Relaxed point defects in KNaTe (Pnma)

Each is one defect in a periodic cell, named by the atoms that it adds and removes. Nearby atoms may have rearranged, and its site needn't be the most stable one. Unless it was free, the lattice is the bulk crystal's, which may come from another functional.

Sb in place of one Te atom (K16Na16SbTe15, charge +3), loosely relaxed in r2SCAN+rVV10:
48
Lattice="-8.4883 0 9.1769 -8.4883 0 -9.1769 -8.4883 -10.2269 0" pbc="T T T"
Na -14.119 -6.335 -8.517
K -16.855 -8.95 -7.285
K -12.762 -3.919 -6.277
Te -15.181 -6.435 -5.561
Te -6.687 -1.234 -5.564
Na -9.819 -1.222 -5.219
Na -15.859 -8.95 -4.061
Na -15.725 -3.986 -3.906
Na -7.231 -3.685 -3.91
Te -10.442 -3.798 -3.705
Te -18.829 -8.951 -3.471
K -12.696 -6.492 -2.945
K -4.206 -1.172 -2.939
K -12.863 -1.324 -2.753
K -8.427 -6.111 -2.027
K -17.271 -6.267 -1.757
K -8.78 -1.4 -1.756
Na -9.703 -8.936 -1.152
Te -23.375 -8.945 -0.955
Te -14.668 -4.029 -0.933
Te -6.185 -3.64 -0.926
Na -11.586 -3.894 -0.774
Na -20.108 -8.937 -0.653
Sb -12.661 -8.932 -0.161
Na -14.114 -1.33 0.652
Te -2.524 -0.908 0.73
Te -10.999 -6.751 0.765
Te -19.455 -6.301 0.895
Te -10.969 -1.357 0.886
Na -14.142 -6.305 0.963
Na -5.655 -1.359 0.961
K -16.932 -3.852 1.786
K -8.452 -3.822 1.793
K -17.116 -8.945 1.94
K -21.248 -8.948 2.713
K -12.757 -3.748 2.895
K -12.789 -8.949 3.34
Na -18.309 -6.298 3.797
Te -15.154 -6.324 3.761
Na -9.83 -1.366 3.791
Te -6.67 -1.341 3.759
Na -9.832 -6.452 3.961
Te -18.853 -8.947 5.175
Na -15.797 -8.947 5.257
Te -10.447 -3.869 5.471
K -12.867 -6.345 6.42
K -8.429 -1.552 7.146
Na -11.6 -3.778 8.399

Sb in place of one Te atom (K16Na16SbTe15, charge +2, atomic moments summing to 0.4 μB), relaxed in r2SCAN+rVV10:
48
Lattice="-8.4883 0 9.1769 -8.4883 0 -9.1769 -8.4883 -10.2269 0" pbc="T T T"
Na -14.091 -6.356 -8.488
K -16.883 -8.895 -7.35
K -12.743 -3.91 -6.255
Te -6.709 -1.26 -5.614
Te -15.11 -6.442 -5.49
Na -9.825 -1.221 -5.236
Na -15.786 -8.98 -4.024
Na -15.725 -3.949 -3.864
Na -7.232 -3.741 -3.925
Te -10.411 -3.798 -3.708
Te -18.808 -8.946 -3.509
K -4.237 -1.253 -3.017
K -12.693 -6.478 -2.852
K -12.82 -1.304 -2.732
K -8.463 -6.2 -1.946
K -17.208 -6.271 -1.758
K -8.691 -1.38 -1.762
Na -10.336 -8.757 -1.043
Te -6.208 -3.769 -0.956
Te -23.267 -8.94 -0.93
Te -14.632 -3.972 -0.926
Na -20.048 -8.915 -0.652
Na -11.489 -3.872 -0.722
Sb -13.378 -9.235 -0.361
Te -2.837 -0.85 0.634
Na -14.047 -1.313 0.652
Te -10.834 -6.456 0.889
Te -19.413 -6.29 0.902
Na -13.912 -6.318 0.907
Te -10.879 -1.286 0.898
Na -5.907 -1.529 0.982
K -16.865 -3.911 1.765
K -8.495 -3.921 1.8
K -16.954 -8.938 1.906
K -21.198 -8.943 2.732
K -12.67 -3.778 2.85
K -12.722 -8.914 3.129
Te -15.105 -6.338 3.714
Na -18.271 -6.317 3.804
Na -9.755 -1.358 3.806
Te -6.634 -1.344 3.835
Na -9.797 -6.425 3.924
Te -18.803 -8.946 5.214
Na -15.723 -8.923 5.297
Te -10.417 -3.857 5.511
K -12.844 -6.366 6.393
K -8.479 -1.402 7.214
Na -11.618 -3.764 8.411
